Relaxed structures from a DFT study of CH2CH adsorbed on Sc/Si-terminated ScSi(010) (axes c < a < b)

They can include metastable forms and reference structures, such as a clean host or a free molecule. Learned potentials proposed many of the starting structures, and made any amorphous part.

A slab (C2H3Sc32Si32), relaxed in rev-vdW-DF2 with the first 32 atoms held:
69
Lattice="10.8048 0 0 -0.896 10.7675 0 0 0 25" pbc="T T F"
Sc 0.619 0.673 6
Sc 6.022 0.673 6
Sc 3.096 3.365 6
Sc 8.499 3.365 6
Sc 0.171 6.057 6
Sc 5.574 6.057 6
Sc 2.648 8.749 6
Sc 8.051 8.749 6
Si 3.321 0.673 6.562
Si 8.723 0.673 6.562
Si 0.395 3.365 6.562
Si 5.798 3.365 6.562
Si 2.873 6.057 6.562
Si 8.275 6.057 6.562
Si -0.053 8.749 6.562
Si 5.35 8.749 6.562
Si 4.559 2.019 8.182
Si 9.961 2.019 8.182
Si 1.634 4.711 8.182
Si 7.036 4.711 8.182
Si 4.111 7.403 8.182
Si 9.514 7.403 8.182
Si 1.186 10.095 8.182
Si 6.588 10.095 8.182
Sc 1.858 2.019 8.744
Sc 7.26 2.019 8.744
Sc 4.335 4.711 8.744
Sc 9.738 4.711 8.744
Sc 1.41 7.403 8.744
Sc 6.812 7.403 8.744
Sc 3.887 10.095 8.744
Sc 9.289 10.095 8.744
Sc 4.596 2.016 10.948
Sc 9.936 2.043 10.906
Sc 1.64 4.762 10.938
Sc 4.106 7.407 10.947
Sc 9.52 7.367 10.948
Sc 1.186 10.094 10.935
Sc 6.538 10.084 10.937
Sc 7.056 4.692 10.954
Si 1.911 2.096 11.422
Si 9.218 10.036 11.421
Si 7.264 1.998 11.536
Si 4.349 4.71 11.496
Si 9.758 4.709 11.536
Si 1.398 7.42 11.531
Si 6.814 7.389 11.495
Si 3.87 10.105 11.531
Si 0.563 0.726 12.737
Si 2.671 8.727 13.145
Si 5.997 0.66 13.215
Si 8.516 3.349 13.195
Si 3.121 3.36 13.162
Si 5.588 6.044 13.17
Si 0.181 6.084 13.215
Si 8.057 8.724 13.161
Sc 8.808 0.644 13.601
Sc 0.43 3.285 13.6
Sc 5.804 3.355 13.603
Sc 2.888 6.049 13.591
Sc 8.285 6.051 13.603
Sc 5.358 8.734 13.591
Sc 3.107 0.604 13.692
Sc -0.003 8.97 13.693
C 0.532 0.741 14.6
H 10.628 1.392 15.198
C 0.62 10.615 15.297
H 2.272 0.349 15.952
H 0.192 9.823 15.962

A slab (C2H3Sc32Si32), relaxed in rev-vdW-DF2 with the first 32 atoms held:
69
Lattice="10.8048 0 0 -0.896 10.7675 0 0 0 25" pbc="T T F"
Sc 0.619 0.673 6
Sc 6.022 0.673 6
Sc 3.096 3.365 6
Sc 8.499 3.365 6
Sc 0.171 6.057 6
Sc 5.574 6.057 6
Sc 2.648 8.749 6
Sc 8.051 8.749 6
Si 3.321 0.673 6.562
Si 8.723 0.673 6.562
Si 0.395 3.365 6.562
Si 5.798 3.365 6.562
Si 2.873 6.057 6.562
Si 8.275 6.057 6.562
Si -0.053 8.749 6.562
Si 5.35 8.749 6.562
Si 4.559 2.019 8.182
Si 9.961 2.019 8.182
Si 1.634 4.711 8.182
Si 7.036 4.711 8.182
Si 4.111 7.403 8.182
Si 9.514 7.403 8.182
Si 1.186 10.095 8.182
Si 6.588 10.095 8.182
Sc 1.858 2.019 8.744
Sc 7.26 2.019 8.744
Sc 4.335 4.711 8.744
Sc 9.738 4.711 8.744
Sc 1.41 7.403 8.744
Sc 6.812 7.403 8.744
Sc 3.887 10.095 8.744
Sc 9.289 10.095 8.744
Sc 4.559 2.019 10.94
Sc 9.963 2.021 10.942
Sc 7.024 4.723 10.926
Sc 4.114 7.402 10.937
Sc 9.514 7.404 10.937
Sc 1.201 10.08 10.925
Sc 1.625 4.697 10.952
Sc 6.602 10.106 10.955
Si 1.861 2.014 11.494
Si 7.257 2.023 11.496
Si 4.32 4.708 11.503
Si 9.733 4.715 11.492
Si 1.41 7.383 11.499
Si 6.814 7.418 11.502
Si 3.904 10.097 11.501
Si 9.296 10.094 11.501
Si 0.669 0.635 13.08
Si 8.453 3.408 13.075
Si 6.05 0.682 13.17
Si 3.064 3.353 13.173
Si 0.167 6.022 13.165
Si 5.564 6.067 13.16
Si 2.663 8.736 13.158
Si 8.06 8.776 13.173
Sc 3.341 0.658 13.571
Sc 5.78 3.378 13.575
Sc 2.863 6.045 13.59
Sc 8.264 6.073 13.568
Sc -0.033 8.727 13.568
Sc 5.361 8.759 13.59
Sc 8.824 0.782 13.726
Sc 0.299 3.252 13.727
C 10.001 1.692 15.513
H 9.887 3.829 15.73
H 10.452 0.818 16.031
C 10.326 2.874 16.099
H 0.138 2.989 17

A slab (C2H3Sc32Si32), relaxed in rev-vdW-DF2 with the first 32 atoms held:
69
Lattice="10.8048 0 0 -0.896 10.7675 0 0 0 25" pbc="T T F"
Sc 0.619 0.673 6
Sc 6.022 0.673 6
Sc 3.096 3.365 6
Sc 8.499 3.365 6
Sc 0.171 6.057 6
Sc 5.574 6.057 6
Sc 2.648 8.749 6
Sc 8.051 8.749 6
Si 3.321 0.673 6.562
Si 8.723 0.673 6.562
Si 0.395 3.365 6.562
Si 5.798 3.365 6.562
Si 2.873 6.057 6.562
Si 8.275 6.057 6.562
Si -0.053 8.749 6.562
Si 5.35 8.749 6.562
Si 4.559 2.019 8.182
Si 9.961 2.019 8.182
Si 1.634 4.711 8.182
Si 7.036 4.711 8.182
Si 4.111 7.403 8.182
Si 9.514 7.403 8.182
Si 1.186 10.095 8.182
Si 6.588 10.095 8.182
Sc 1.858 2.019 8.744
Sc 7.26 2.019 8.744
Sc 4.335 4.711 8.744
Sc 9.738 4.711 8.744
Sc 1.41 7.403 8.744
Sc 6.812 7.403 8.744
Sc 3.887 10.095 8.744
Sc 9.289 10.095 8.744
Sc 9.974 2.007 10.926
Sc 1.634 4.711 10.94
Sc 7.035 4.709 10.942
Sc 4.096 7.418 10.925
Sc 1.184 10.096 10.937
Sc 6.588 10.094 10.937
Sc 4.569 2.034 10.952
Sc 9.5 7.391 10.954
Si 1.873 2.022 11.504
Si 7.265 2.015 11.492
Si 4.332 4.717 11.494
Si 9.74 4.707 11.496
Si 1.393 7.401 11.501
Si 6.805 7.404 11.501
Si 3.887 10.115 11.499
Si 9.288 10.079 11.501
Si 8.545 3.322 13.076
Si 5.524 6.095 13.08
Si 0.629 0.663 13.16
Si 6.026 0.709 13.165
Si 3.129 3.377 13.174
Si 0.143 6.048 13.17
Si 8.042 8.722 13.173
Si 2.635 8.762 13.157
Sc 3.33 0.686 13.59
Sc 8.734 0.658 13.568
Sc 0.413 3.352 13.575
Sc 2.852 6.073 13.571
Sc -0.064 8.739 13.59
Sc 5.331 8.772 13.568
Sc 5.895 3.479 13.728
Sc 8.174 5.949 13.725
C 6.999 5.038 15.512
H 7.1 2.901 15.736
H 6.553 5.913 16.031
C 6.67 3.86 16.105
H 6.057 3.754 17.009

A slab (C2H3Sc32Si32), relaxed in rev-vdW-DF2 with the first 32 atoms held:
69
Lattice="10.8048 0 0 -0.896 10.7675 0 0 0 25" pbc="T T F"
Sc 0.619 0.673 6
Sc 6.022 0.673 6
Sc 3.096 3.365 6
Sc 8.499 3.365 6
Sc 0.171 6.057 6
Sc 5.574 6.057 6
Sc 2.648 8.749 6
Sc 8.051 8.749 6
Si 3.321 0.673 6.562
Si 8.723 0.673 6.562
Si 0.395 3.365 6.562
Si 5.798 3.365 6.562
Si 2.873 6.057 6.562
Si 8.275 6.057 6.562
Si -0.053 8.749 6.562
Si 5.35 8.749 6.562
Si 4.559 2.019 8.182
Si 9.961 2.019 8.182
Si 1.634 4.711 8.182
Si 7.036 4.711 8.182
Si 4.111 7.403 8.182
Si 9.514 7.403 8.182
Si 1.186 10.095 8.182
Si 6.588 10.095 8.182
Sc 1.858 2.019 8.744
Sc 7.26 2.019 8.744
Sc 4.335 4.711 8.744
Sc 9.738 4.711 8.744
Sc 1.41 7.403 8.744
Sc 6.812 7.403 8.744
Sc 3.887 10.095 8.744
Sc 9.289 10.095 8.744
Sc 4.552 2.018 10.944
Sc 9.935 2.015 10.938
Sc 1.635 4.705 10.941
Sc 7.043 4.719 10.931
Sc 4.118 7.409 10.931
Sc 9.54 7.4 10.939
Sc 1.185 10.069 10.938
Sc 6.584 10.123 10.938
Si 1.84 2.004 11.458
Si 7.238 2.039 11.53
Si 4.337 4.71 11.517
Si 9.739 4.709 11.511
Si 1.432 7.381 11.528
Si 6.829 7.422 11.454
Si 3.885 10.096 11.509
Si 9.287 10.092 11.489
Si 0.612 0.666 13.143
Si 3.046 3.319 13.092
Si 5.63 6.114 13.059
Si 8.053 8.752 13.145
Si 6.007 0.7 13.183
Si 8.471 3.375 13.176
Si 0.201 6.044 13.182
Si 2.66 8.717 13.175
Sc 3.3 0.654 13.568
Sc 8.722 0.669 13.576
Sc 0.381 3.345 13.571
Sc 8.285 6.072 13.575
Sc -0.057 8.747 13.576
Sc 5.362 8.758 13.566
Sc 5.698 3.477 13.749
Sc 2.97 5.962 13.738
C 4.407 4.373 15.423
H 4.442 6.508 15.717
H 3.901 3.495 15.886
C 3.952 5.548 15.978
H 3.255 5.609 16.825

A slab (C2H3Sc32Si32), relaxed in rev-vdW-DF2 with the first 32 atoms held:
69
Lattice="10.8048 0 0 -0.896 10.7675 0 0 0 25" pbc="T T F"
Sc 0.619 0.673 6
Sc 6.022 0.673 6
Sc 3.096 3.365 6
Sc 8.499 3.365 6
Sc 0.171 6.057 6
Sc 5.574 6.057 6
Sc 2.648 8.749 6
Sc 8.051 8.749 6
Si 3.321 0.673 6.562
Si 8.723 0.673 6.562
Si 0.395 3.365 6.562
Si 5.798 3.365 6.562
Si 2.873 6.057 6.562
Si 8.275 6.057 6.562
Si -0.053 8.749 6.562
Si 5.35 8.749 6.562
Si 4.559 2.019 8.182
Si 9.961 2.019 8.182
Si 1.634 4.711 8.182
Si 7.036 4.711 8.182
Si 4.111 7.403 8.182
Si 9.514 7.403 8.182
Si 1.186 10.095 8.182
Si 6.588 10.095 8.182
Sc 1.858 2.019 8.744
Sc 7.26 2.019 8.744
Sc 4.335 4.711 8.744
Sc 9.738 4.711 8.744
Sc 1.41 7.403 8.744
Sc 6.812 7.403 8.744
Sc 3.887 10.095 8.744
Sc 9.289 10.095 8.744
Sc 4.538 2.017 10.906
Sc 9.995 2.042 10.936
Sc 1.671 4.707 10.948
Sc 7.046 4.743 10.944
Sc 4.116 7.346 10.941
Sc 1.131 10.1 10.946
Sc 6.601 10.059 10.915
Sc 9.498 7.446 10.952
Si 3.818 10.026 11.415
Si 1.865 2.014 11.531
Si 7.298 2.073 11.464
Si 4.371 4.688 11.539
Si 9.754 4.741 11.478
Si 1.4 7.404 11.487
Si 6.803 7.402 11.536
Si 9.266 10.134 11.546
Si 6.012 0.582 12.79
Si 8.551 3.441 13.113
Si 2.626 8.737 13.139
Si 0.612 0.693 13.22
Si 3.132 3.359 13.167
Si 5.589 6.008 13.226
Si 0.176 6.074 13.16
Si 8.031 8.793 13.21
Sc 3.474 0.701 13.622
Sc 0.412 3.39 13.583
Sc 2.873 6.059 13.586
Sc 8.288 6.083 13.595
Sc -0.054 8.762 13.598
Sc 5.313 8.777 13.582
Sc 8.605 0.782 13.664
Sc 5.868 3.102 13.73
C 5.626 0.778 14.655
H 4.967 0.114 15.289
C 6.775 1.52 15.261
H 7.625 0.915 15.686
H 6.516 2.204 16.099
